Relaxed structures from a DFT study of the reaction SnH4(g) + H* → SnH3* + H2(g) (exchange with a surface group; the two bonds swap partners) at a surface Ge atom next to Si on H-covered Si(001)-2×1

They can include metastable forms and reference structures, such as a clean host or a free molecule. Learned potentials proposed many of the starting structures, and made any amorphous part.

A slab (GeH48Si111), relaxed in r2SCAN+rVV10 with the first 64 atoms held:
160
Lattice="15.3748 0 0 0 15.3748 0 0 0 30" pbc="T T F"
H 1.922 0.789 6
H 5.766 0.789 6
H 9.609 0.789 6
H 13.453 0.789 6
H 1.922 3.055 6
H 5.766 3.055 6
H 9.609 3.055 6
H 13.453 3.055 6
H 1.922 4.633 6
H 5.766 4.633 6
H 9.609 4.633 6
H 13.453 4.633 6
H 1.922 6.899 6
H 5.766 6.899 6
H 9.609 6.899 6
H 13.453 6.899 6
H 1.922 8.476 6
H 5.766 8.476 6
H 9.609 8.476 6
H 13.453 8.476 6
H 1.922 10.742 6
H 5.766 10.742 6
H 9.609 10.742 6
H 13.453 10.742 6
H 1.922 12.32 6
H 5.766 12.32 6
H 9.609 12.32 6
H 13.453 12.32 6
H 1.922 14.586 6
H 5.766 14.586 6
H 9.609 14.586 6
H 13.453 14.586 6
Si 1.922 1.922 6.968
Si 5.766 1.922 6.968
Si 9.609 1.922 6.968
Si 13.453 1.922 6.968
Si 1.922 5.766 6.968
Si 5.766 5.766 6.968
Si 9.609 5.766 6.968
Si 13.453 5.766 6.968
Si 1.922 9.609 6.968
Si 5.766 9.609 6.968
Si 9.609 9.609 6.968
Si 13.453 9.609 6.968
Si 1.922 13.453 6.968
Si 5.766 13.453 6.968
Si 9.609 13.453 6.968
Si 13.453 13.453 6.968
Si 0 1.922 8.327
Si 3.844 1.922 8.327
Si 7.687 1.922 8.327
Si 11.531 1.922 8.327
Si 0 5.766 8.327
Si 3.844 5.766 8.327
Si 7.687 5.766 8.327
Si 11.531 5.766 8.327
Si 0 9.609 8.327
Si 3.844 9.609 8.327
Si 7.687 9.609 8.327
Si 11.531 9.609 8.327
Si 0 13.453 8.327
Si 3.844 13.453 8.327
Si 7.687 13.453 8.327
Si 11.531 13.453 8.327
Si 3.876 0 9.684
Si 7.654 0 9.684
Si 11.565 0 9.683
Si 15.342 0 9.684
Si 3.876 3.843 9.683
Si 7.655 3.844 9.684
Si 11.564 3.843 9.684
Si 15.342 3.844 9.683
Si 3.877 7.687 9.685
Si 7.654 7.687 9.685
Si 11.562 7.687 9.686
Si 15.341 7.687 9.684
Si 3.876 11.531 9.683
Si 7.655 11.531 9.685
Si 11.564 11.531 9.683
Si 15.342 11.531 9.683
Si 1.922 0 10.958
Si 9.61 0 10.957
Si 1.922 3.844 10.958
Si 9.611 3.844 10.959
Si 1.921 7.687 10.958
Si 9.607 7.687 10.962
Si 1.922 11.531 10.958
Si 9.611 11.531 10.959
Si 5.765 0 11.125
Si 13.453 0 11.125
Si 5.765 3.842 11.124
Si 13.454 3.843 11.124
Si 5.766 7.687 11.128
Si 13.452 7.687 11.126
Si 5.765 11.532 11.124
Si 13.454 11.532 11.124
Si 1.922 1.922 12.274
Si 9.61 1.921 12.273
Si 1.921 5.765 12.274
Si 9.608 5.764 12.277
Si 1.921 9.609 12.273
Si 9.608 9.61 12.278
Si 1.922 13.453 12.274
Si 9.61 13.454 12.273
Si 5.765 1.921 12.527
Si 13.453 1.922 12.527
Si 5.763 5.763 12.527
Si 13.453 5.764 12.526
Si 5.763 9.612 12.527
Si 13.453 9.611 12.526
Si 5.765 13.454 12.527
Si 13.453 13.453 12.527
Si 0.109 1.922 13.767
Si 3.734 1.922 13.767
Si 7.796 1.917 13.765
Si 11.422 1.921 13.767
Si 7.793 5.744 13.764
Si 0.108 5.765 13.767
Si 3.733 5.765 13.768
Si 11.424 5.763 13.769
Si 0.108 9.61 13.767
Si 3.733 9.61 13.767
Si 7.793 9.631 13.765
Si 11.424 9.612 13.769
Si 0.109 13.453 13.767
Si 3.734 13.453 13.767
Si 7.796 13.458 13.765
Si 11.422 13.454 13.767
Si 0.717 0 14.987
Si 3.126 0 14.987
Si 8.406 0 14.986
Si 10.814 0 14.987
Si 0.717 3.843 14.987
Si 3.125 3.843 14.987
Si 8.404 3.832 14.988
Si 10.812 3.841 14.988
Si 0.716 7.687 14.986
Si 3.125 7.687 14.986
Ge 8.401 7.687 15.023
Si 10.847 7.687 14.994
Si 0.717 11.531 14.987
Si 3.125 11.531 14.987
Si 8.403 11.543 14.988
Si 10.812 11.534 14.989
H 0.182 0 16.38
H 3.661 0.001 16.381
H 7.869 -0.001 16.38
H 11.349 0 16.38
H 0.18 3.843 16.38
H 3.661 3.844 16.381
H 7.867 3.834 16.381
H 11.349 3.84 16.382
H 0.181 7.687 16.38
H 3.66 7.688 16.38
H 11.392 7.687 16.383
H 0.181 11.53 16.38
H 3.661 11.531 16.381
H 7.866 11.541 16.381
H 11.348 11.536 16.382
H 7.848 7.686 16.456

A slab (GeH52Si111Sn), relaxed in r2SCAN+rVV10 with the first 64 atoms held:
165
Lattice="15.3748 0 0 0 15.3748 0 0 0 30" pbc="T T F"
H 1.922 0.789 6
H 5.766 0.789 6
H 9.609 0.789 6
H 13.453 0.789 6
H 1.922 3.055 6
H 5.766 3.055 6
H 9.609 3.055 6
H 13.453 3.055 6
H 1.922 4.633 6
H 5.766 4.633 6
H 9.609 4.633 6
H 13.453 4.633 6
H 1.922 6.899 6
H 5.766 6.899 6
H 9.609 6.899 6
H 13.453 6.899 6
H 1.922 8.476 6
H 5.766 8.476 6
H 9.609 8.476 6
H 13.453 8.476 6
H 1.922 10.742 6
H 5.766 10.742 6
H 9.609 10.742 6
H 13.453 10.742 6
H 1.922 12.32 6
H 5.766 12.32 6
H 9.609 12.32 6
H 13.453 12.32 6
H 1.922 14.586 6
H 5.766 14.586 6
H 9.609 14.586 6
H 13.453 14.586 6
Si 1.922 1.922 6.968
Si 5.766 1.922 6.968
Si 9.609 1.922 6.968
Si 13.453 1.922 6.968
Si 1.922 5.766 6.968
Si 5.766 5.766 6.968
Si 9.609 5.766 6.968
Si 13.453 5.766 6.968
Si 1.922 9.609 6.968
Si 5.766 9.609 6.968
Si 9.609 9.609 6.968
Si 13.453 9.609 6.968
Si 1.922 13.453 6.968
Si 5.766 13.453 6.968
Si 9.609 13.453 6.968
Si 13.453 13.453 6.968
Si 0 1.922 8.327
Si 3.844 1.922 8.327
Si 7.687 1.922 8.327
Si 11.531 1.922 8.327
Si 0 5.766 8.327
Si 3.844 5.766 8.327
Si 7.687 5.766 8.327
Si 11.531 5.766 8.327
Si 0 9.609 8.327
Si 3.844 9.609 8.327
Si 7.687 9.609 8.327
Si 11.531 9.609 8.327
Si 0 13.453 8.327
Si 3.844 13.453 8.327
Si 7.687 13.453 8.327
Si 11.531 13.453 8.327
Si 3.877 0 9.684
Si 7.654 0 9.684
Si 11.564 0.001 9.682
Si 15.343 0.001 9.682
Si 3.877 3.843 9.683
Si 7.655 3.844 9.684
Si 11.565 3.843 9.682
Si 15.343 3.843 9.683
Si 3.878 7.688 9.686
Si 7.653 7.688 9.686
Si 11.56 7.688 9.685
Si 15.343 7.687 9.684
Si 3.877 11.531 9.685
Si 7.654 11.53 9.686
Si 11.563 11.531 9.683
Si 15.343 11.531 9.683
Si 1.922 0.001 10.957
Si 9.61 0.001 10.955
Si 1.922 3.843 10.957
Si 9.611 3.843 10.957
Si 1.922 7.688 10.959
Si 9.606 7.689 10.963
Si 1.923 11.53 10.96
Si 9.61 11.529 10.961
Si 5.765 -0.001 11.127
Si 13.453 0.003 11.121
Si 5.765 3.843 11.125
Si 13.454 3.842 11.122
Si 5.766 7.691 11.133
Si 13.452 7.686 11.123
Si 5.765 11.53 11.129
Si 13.453 11.532 11.121
Si 1.922 1.922 12.274
Si 9.61 1.921 12.273
Si 1.921 5.765 12.272
Si 9.61 5.763 12.274
Si 1.924 9.609 12.278
Si 9.603 9.61 12.284
Si 1.921 13.454 12.272
Si 9.611 13.455 12.27
Si 5.765 1.921 12.528
Si 13.453 1.922 12.525
Si 5.763 5.763 12.528
Si 13.453 5.762 12.522
Si 5.763 9.613 12.541
Si 13.452 9.609 12.52
Si 5.764 13.452 12.529
Si 13.453 13.457 12.519
Si 0.109 1.922 13.766
Si 3.733 1.922 13.768
Si 7.797 1.916 13.766
Si 11.423 1.922 13.765
Si 7.795 5.742 13.76
Si 0.107 5.763 13.764
Si 3.731 5.764 13.767
Si 11.426 5.761 13.765
Si 0.104 9.607 13.762
Si 3.731 9.61 13.783
Si 7.792 9.63 13.783
Si 11.428 9.61 13.765
Si 0.105 13.457 13.761
Si 3.731 13.454 13.769
Si 7.799 13.461 13.763
Si 11.426 13.458 13.76
Si 0.715 0 14.985
Si 3.123 0.001 14.988
Si 8.408 0 14.987
Si 10.816 0 14.985
Si 0.715 3.844 14.986
Si 3.124 3.843 14.987
Si 8.406 3.832 14.987
Si 10.814 3.841 14.987
Si 0.709 7.686 14.983
Si 3.116 7.682 14.989
Ge 8.411 7.678 15.024
Si 10.855 7.685 14.991
Si 0.699 11.533 14.978
Si 3.103 11.536 14.985
Si 10.829 11.536 14.981
Si 8.425 11.551 14.984
H 5.767 9.692 16.29
H 0.177 -0.001 16.378
H 3.657 0 16.383
H 11.353 -0.001 16.379
H 0.178 3.844 16.379
H 3.659 3.845 16.381
H 7.868 3.837 16.38
H 11.351 3.841 16.38
H 0.171 7.685 16.376
H 3.638 7.667 16.387
H 11.401 7.684 16.38
H 0.165 11.534 16.373
H 11.362 11.54 16.376
H 3.605 11.556 16.39
H 7.919 11.581 16.389
H 7.872 15.372 16.38
H 7.871 7.649 16.46
Sn 5.849 9.977 17.975
H 5.674 11.645 18.285
H 7.362 9.445 18.559
H 4.593 9.114 18.744

A slab (GeH52Si111Sn), relaxed in r2SCAN+rVV10 with the first 64 atoms held:
165
Lattice="15.3748 0 0 0 15.3748 0 0 0 30" pbc="T T F"
H 1.922 0.789 6
H 5.766 0.789 6
H 9.609 0.789 6
H 13.453 0.789 6
H 1.922 3.055 6
H 5.766 3.055 6
H 9.609 3.055 6
H 13.453 3.055 6
H 1.922 4.633 6
H 5.766 4.633 6
H 9.609 4.633 6
H 13.453 4.633 6
H 1.922 6.899 6
H 5.766 6.899 6
H 9.609 6.899 6
H 13.453 6.899 6
H 1.922 8.476 6
H 5.766 8.476 6
H 9.609 8.476 6
H 13.453 8.476 6
H 1.922 10.742 6
H 5.766 10.742 6
H 9.609 10.742 6
H 13.453 10.742 6
H 1.922 12.32 6
H 5.766 12.32 6
H 9.609 12.32 6
H 13.453 12.32 6
H 1.922 14.586 6
H 5.766 14.586 6
H 9.609 14.586 6
H 13.453 14.586 6
Si 1.922 1.922 6.968
Si 5.766 1.922 6.968
Si 9.609 1.922 6.968
Si 13.453 1.922 6.968
Si 1.922 5.766 6.968
Si 5.766 5.766 6.968
Si 9.609 5.766 6.968
Si 13.453 5.766 6.968
Si 1.922 9.609 6.968
Si 5.766 9.609 6.968
Si 9.609 9.609 6.968
Si 13.453 9.609 6.968
Si 1.922 13.453 6.968
Si 5.766 13.453 6.968
Si 9.609 13.453 6.968
Si 13.453 13.453 6.968
Si 0 1.922 8.327
Si 3.844 1.922 8.327
Si 7.687 1.922 8.327
Si 11.531 1.922 8.327
Si 0 5.766 8.327
Si 3.844 5.766 8.327
Si 7.687 5.766 8.327
Si 11.531 5.766 8.327
Si 0 9.609 8.327
Si 3.844 9.609 8.327
Si 7.687 9.609 8.327
Si 11.531 9.609 8.327
Si 0 13.453 8.327
Si 3.844 13.453 8.327
Si 7.687 13.453 8.327
Si 11.531 13.453 8.327
Si 3.877 0 9.683
Si 7.654 0 9.684
Si 11.564 0 9.682
Si 15.342 -0.001 9.683
Si 3.877 3.844 9.685
Si 7.654 3.844 9.686
Si 11.563 3.844 9.683
Si 15.344 3.844 9.683
Si 3.878 7.687 9.686
Si 7.654 7.687 9.686
Si 11.561 7.687 9.686
Si 15.343 7.687 9.684
Si 3.877 11.531 9.683
Si 7.655 11.531 9.684
Si 11.564 11.532 9.682
Si 15.343 11.532 9.682
Si 1.921 -0.001 10.956
Si 9.61 0 10.956
Si 1.923 3.845 10.959
Si 9.61 3.845 10.96
Si 1.922 7.685 10.96
Si 9.606 7.686 10.964
Si 1.922 11.532 10.956
Si 9.611 11.532 10.957
Si 5.765 0 11.126
Si 13.453 -0.001 11.123
Si 5.765 3.846 11.129
Si 13.454 3.841 11.121
Si 5.766 7.685 11.132
Si 13.452 7.688 11.124
Si 5.765 11.532 11.126
Si 13.454 11.534 11.12
Si 1.92 1.92 12.27
Si 9.61 1.921 12.272
Si 1.925 5.764 12.28
Si 9.605 5.764 12.282
Si 1.92 9.61 12.271
Si 9.609 9.612 12.276
Si 1.922 13.453 12.273
Si 9.61 13.454 12.273
Si 5.765 1.922 12.528
Si 13.452 1.92 12.522
Si 5.764 5.764 12.54
Si 13.454 5.762 12.52
Si 5.764 9.611 12.529
Si 13.454 9.614 12.519
Si 5.765 13.454 12.528
Si 13.453 13.453 12.525
Si 0.106 1.919 13.762
Si 3.731 1.919 13.763
Si 7.798 1.917 13.766
Si 11.424 1.92 13.764
Si 7.794 5.744 13.78
Si 0.105 5.762 13.764
Si 3.733 5.763 13.784
Si 11.429 5.761 13.764
Si 0.105 9.613 13.762
Si 3.731 9.613 13.765
Si 7.796 9.632 13.766
Si 11.428 9.616 13.762
Si 0.109 13.453 13.766
Si 3.734 13.453 13.768
Si 7.797 13.459 13.766
Si 11.423 13.454 13.765
Si 0.716 0 14.985
Si 3.124 0 14.986
Si 8.407 0.001 14.987
Si 10.815 0 14.986
Si 0.707 3.84 14.984
Si 3.113 3.833 14.987
Si 8.414 3.828 14.994
Si 10.82 3.84 14.986
Si 0.703 7.688 14.98
Si 3.107 7.694 14.98
Ge 8.422 7.692 15.021
Si 10.864 7.69 14.985
Si 0.715 11.531 14.986
Si 3.123 11.532 14.988
Si 8.407 11.544 14.989
Si 10.815 11.534 14.987
H 5.738 5.76 16.281
H 0.179 0.001 16.378
H 3.659 0.003 16.38
H 7.871 0.001 16.38
H 11.352 0.001 16.379
H 0.168 3.836 16.377
H 3.637 3.804 16.384
H 7.891 3.812 16.391
H 11.355 3.839 16.379
H 0.173 7.689 16.377
H 3.615 7.721 16.384
H 11.41 7.692 16.374
H 0.178 11.531 16.379
H 3.659 11.531 16.381
H 7.871 11.542 16.383
H 11.353 11.535 16.38
H 7.899 7.713 16.465
Sn 5.617 6.091 17.955
H 5.865 7.759 18.221
H 4.065 5.65 18.512
H 6.808 5.194 18.788

A slab (GeH52Si111Sn), relaxed in r2SCAN+rVV10 with the first 64 atoms held:
165
Lattice="15.3748 0 0 0 15.3748 0 0 0 30" pbc="T T F"
H 1.922 0.789 6
H 5.766 0.789 6
H 9.609 0.789 6
H 13.453 0.789 6
H 1.922 3.055 6
H 5.766 3.055 6
H 9.609 3.055 6
H 13.453 3.055 6
H 1.922 4.633 6
H 5.766 4.633 6
H 9.609 4.633 6
H 13.453 4.633 6
H 1.922 6.899 6
H 5.766 6.899 6
H 9.609 6.899 6
H 13.453 6.899 6
H 1.922 8.476 6
H 5.766 8.476 6
H 9.609 8.476 6
H 13.453 8.476 6
H 1.922 10.742 6
H 5.766 10.742 6
H 9.609 10.742 6
H 13.453 10.742 6
H 1.922 12.32 6
H 5.766 12.32 6
H 9.609 12.32 6
H 13.453 12.32 6
H 1.922 14.586 6
H 5.766 14.586 6
H 9.609 14.586 6
H 13.453 14.586 6
Si 1.922 1.922 6.968
Si 5.766 1.922 6.968
Si 9.609 1.922 6.968
Si 13.453 1.922 6.968
Si 1.922 5.766 6.968
Si 5.766 5.766 6.968
Si 9.609 5.766 6.968
Si 13.453 5.766 6.968
Si 1.922 9.609 6.968
Si 5.766 9.609 6.968
Si 9.609 9.609 6.968
Si 13.453 9.609 6.968
Si 1.922 13.453 6.968
Si 5.766 13.453 6.968
Si 9.609 13.453 6.968
Si 13.453 13.453 6.968
Si 0 1.922 8.327
Si 3.844 1.922 8.327
Si 7.687 1.922 8.327
Si 11.531 1.922 8.327
Si 0 5.766 8.327
Si 3.844 5.766 8.327
Si 7.687 5.766 8.327
Si 11.531 5.766 8.327
Si 0 9.609 8.327
Si 3.844 9.609 8.327
Si 7.687 9.609 8.327
Si 11.531 9.609 8.327
Si 0 13.453 8.327
Si 3.844 13.453 8.327
Si 7.687 13.453 8.327
Si 11.531 13.453 8.327
Si 3.876 0 9.684
Si 7.654 0 9.683
Si 11.565 0 9.683
Si 15.342 0 9.684
Si 3.876 3.843 9.683
Si 7.655 3.844 9.684
Si 11.565 3.843 9.683
Si 15.343 3.843 9.683
Si 3.877 7.688 9.685
Si 7.655 7.688 9.685
Si 11.562 7.688 9.686
Si 15.341 7.688 9.685
Si 3.876 11.531 9.684
Si 7.656 11.53 9.685
Si 11.564 11.531 9.684
Si 15.342 11.531 9.684
Si 1.922 0 10.958
Si 9.61 0.001 10.955
Si 1.922 3.843 10.958
Si 9.611 3.842 10.956
Si 1.921 7.687 10.958
Si 9.607 7.69 10.964
Si 1.922 11.531 10.958
Si 9.611 11.529 10.96
Si 5.765 0 11.125
Si 13.454 0 11.125
Si 5.764 3.842 11.124
Si 13.454 3.842 11.124
Si 5.767 7.688 11.129
Si 13.451 7.688 11.127
Si 5.766 11.532 11.126
Si 13.453 11.531 11.125
Si 1.922 1.922 12.274
Si 9.61 1.921 12.273
Si 1.921 5.765 12.274
Si 9.609 5.762 12.272
Si 1.921 9.609 12.274
Si 9.609 9.611 12.285
Si 1.922 13.453 12.274
Si 9.61 13.455 12.27
Si 5.765 1.921 12.527
Si 13.453 1.922 12.527
Si 5.762 5.762 12.525
Si 13.454 5.763 12.524
Si 5.765 9.612 12.531
Si 13.451 9.611 12.53
Si 5.765 13.454 12.527
Si 13.454 13.453 12.526
Si 0.109 1.921 13.767
Si 3.734 1.922 13.768
Si 7.797 1.916 13.765
Si 11.422 1.921 13.767
Si 7.794 5.739 13.758
Si 0.108 5.765 13.767
Si 3.733 5.765 13.768
Si 11.423 5.761 13.763
Si 0.109 9.61 13.768
Si 3.733 9.61 13.769
Si 7.794 9.633 13.774
Si 11.425 9.613 13.78
Si 0.109 13.453 13.767
Si 3.735 13.453 13.768
Si 7.798 13.459 13.762
Si 11.421 13.454 13.762
Si 0.717 0 14.987
Si 3.126 0 14.987
Si 8.407 -0.001 14.985
Si 10.815 -0.001 14.985
Si 0.717 3.843 14.987
Si 3.125 3.843 14.988
Si 8.405 3.832 14.987
Si 10.813 3.842 14.988
Si 0.717 7.687 14.986
Si 3.126 7.687 14.988
Ge 8.402 7.679 15.019
Si 10.851 7.68 14.996
Si 0.717 11.531 14.988
Si 3.126 11.531 14.989
Si 8.405 11.549 14.994
Si 10.815 11.541 14.994
H 0.182 0 16.381
H 3.66 0.001 16.381
H 0.181 3.843 16.38
H 3.661 3.844 16.382
H 7.867 3.837 16.38
H 11.351 3.843 16.381
H 0.182 7.686 16.38
H 3.661 7.687 16.381
H 7.83 7.658 16.446
H 11.409 7.66 16.379
H 0.181 11.531 16.381
H 3.662 11.531 16.382
H 7.858 11.563 16.383
H 11.364 11.565 16.381
H 7.87 15.372 16.378
H 11.351 15.372 16.379
H 9.731 9.747 17.499
H 9.637 7.334 18.885
Sn 9.233 8.99 18.948
H 7.545 9.167 19.126
H 10.031 9.727 20.266

A slab (GeH50Si111Sn), relaxed in r2SCAN+rVV10 with the first 64 atoms held:
163
Lattice="15.3748 0 0 0 15.3748 0 0 0 30" pbc="T T F"
H 1.922 0.789 6
H 5.766 0.789 6
H 9.609 0.789 6
H 13.453 0.789 6
H 1.922 3.055 6
H 5.766 3.055 6
H 9.609 3.055 6
H 13.453 3.055 6
H 1.922 4.633 6
H 5.766 4.633 6
H 9.609 4.633 6
H 13.453 4.633 6
H 1.922 6.899 6
H 5.766 6.899 6
H 9.609 6.899 6
H 13.453 6.899 6
H 1.922 8.476 6
H 5.766 8.476 6
H 9.609 8.476 6
H 13.453 8.476 6
H 1.922 10.742 6
H 5.766 10.742 6
H 9.609 10.742 6
H 13.453 10.742 6
H 1.922 12.32 6
H 5.766 12.32 6
H 9.609 12.32 6
H 13.453 12.32 6
H 1.922 14.586 6
H 5.766 14.586 6
H 9.609 14.586 6
H 13.453 14.586 6
Si 1.922 1.922 6.968
Si 5.766 1.922 6.968
Si 9.609 1.922 6.968
Si 13.453 1.922 6.968
Si 1.922 5.766 6.968
Si 5.766 5.766 6.968
Si 9.609 5.766 6.968
Si 13.453 5.766 6.968
Si 1.922 9.609 6.968
Si 5.766 9.609 6.968
Si 9.609 9.609 6.968
Si 13.453 9.609 6.968
Si 1.922 13.453 6.968
Si 5.766 13.453 6.968
Si 9.609 13.453 6.968
Si 13.453 13.453 6.968
Si 0 1.922 8.327
Si 3.844 1.922 8.327
Si 7.687 1.922 8.327
Si 11.531 1.922 8.327
Si 0 5.766 8.327
Si 3.844 5.766 8.327
Si 7.687 5.766 8.327
Si 11.531 5.766 8.327
Si 0 9.609 8.327
Si 3.844 9.609 8.327
Si 7.687 9.609 8.327
Si 11.531 9.609 8.327
Si 0 13.453 8.327
Si 3.844 13.453 8.327
Si 7.687 13.453 8.327
Si 11.531 13.453 8.327
Si 3.876 0 9.683
Si 7.655 0 9.684
Si 11.564 0 9.684
Si 15.341 0 9.685
Si 3.877 3.844 9.684
Si 7.655 3.844 9.685
Si 11.564 3.843 9.683
Si 15.343 3.843 9.683
Si 3.877 7.687 9.685
Si 7.654 7.687 9.684
Si 11.562 7.687 9.685
Si 15.341 7.687 9.685
Si 3.876 11.531 9.683
Si 7.656 11.531 9.684
Si 11.566 11.532 9.682
Si 15.343 11.531 9.684
Si 1.921 0 10.958
Si 9.61 -0.001 10.958
Si 1.922 3.844 10.958
Si 9.61 3.844 10.959
Si 1.922 7.688 10.959
Si 9.607 7.686 10.96
Si 1.923 11.531 10.959
Si 9.613 11.534 10.955
Si 5.764 0 11.124
Si 13.452 -0.001 11.127
Si 5.765 3.843 11.126
Si 13.454 3.842 11.123
Si 5.766 7.687 11.127
Si 13.452 7.687 11.126
Si 5.765 11.532 11.125
Si 13.454 11.533 11.124
Si 1.921 1.922 12.274
Si 9.61 1.921 12.273
Si 1.92 5.765 12.274
Si 9.606 5.764 12.278
Si 1.923 9.609 12.276
Si 9.612 9.612 12.268
Si 1.921 13.453 12.274
Si 9.611 13.453 12.276
Si 5.764 1.921 12.527
Si 13.452 1.922 12.528
Si 5.763 5.764 12.53
Si 13.452 5.762 12.524
Si 5.762 9.61 12.527
Si 13.454 9.613 12.524
Si 5.763 13.454 12.526
Si 13.451 13.452 12.53
Si 0.109 1.921 13.768
Si 3.734 1.922 13.768
Si 7.796 1.917 13.764
Si 11.421 1.921 13.768
Si 7.793 5.746 13.768
Si 0.107 5.764 13.766
Si 3.731 5.766 13.769
Si 11.424 5.759 13.767
Si 0.108 9.61 13.766
Si 3.734 9.609 13.774
Si 7.798 9.628 13.75
Si 11.423 9.614 13.764
Si 0.108 13.453 13.767
Si 3.733 13.453 13.767
Si 7.794 13.458 13.765
Si 11.421 13.451 13.774
Si 0.717 0 14.987
Si 3.125 0 14.987
Si 8.404 0 14.987
Si 10.812 0 14.989
Si 0.716 3.844 14.987
Si 3.125 3.843 14.988
Si 8.402 3.832 14.99
Si 10.811 3.841 14.99
Si 0.711 7.687 14.984
Si 3.119 7.686 14.989
Ge 8.398 7.693 15.034
Si 10.846 7.688 14.982
Si 0.716 11.531 14.987
Si 3.124 11.533 14.989
Si 8.398 11.538 14.982
Si 10.805 11.528 14.992
H 0.182 0 16.381
H 3.661 0 16.381
H 7.865 0.001 16.379
H 11.346 0.003 16.383
H 0.18 3.844 16.381
H 3.661 3.845 16.382
H 7.864 3.829 16.382
H 11.347 3.841 16.384
H 0.175 7.686 16.378
H 3.643 7.681 16.386
H 11.385 7.691 16.374
H 0.181 11.53 16.381
H 3.655 11.54 16.384
H 7.856 11.528 16.374
H 11.327 11.512 16.391
Sn 7.56 7.828 17.495
H 5.93 8.35 17.547
H 7.683 6.306 18.267
H 8.52 8.955 18.354
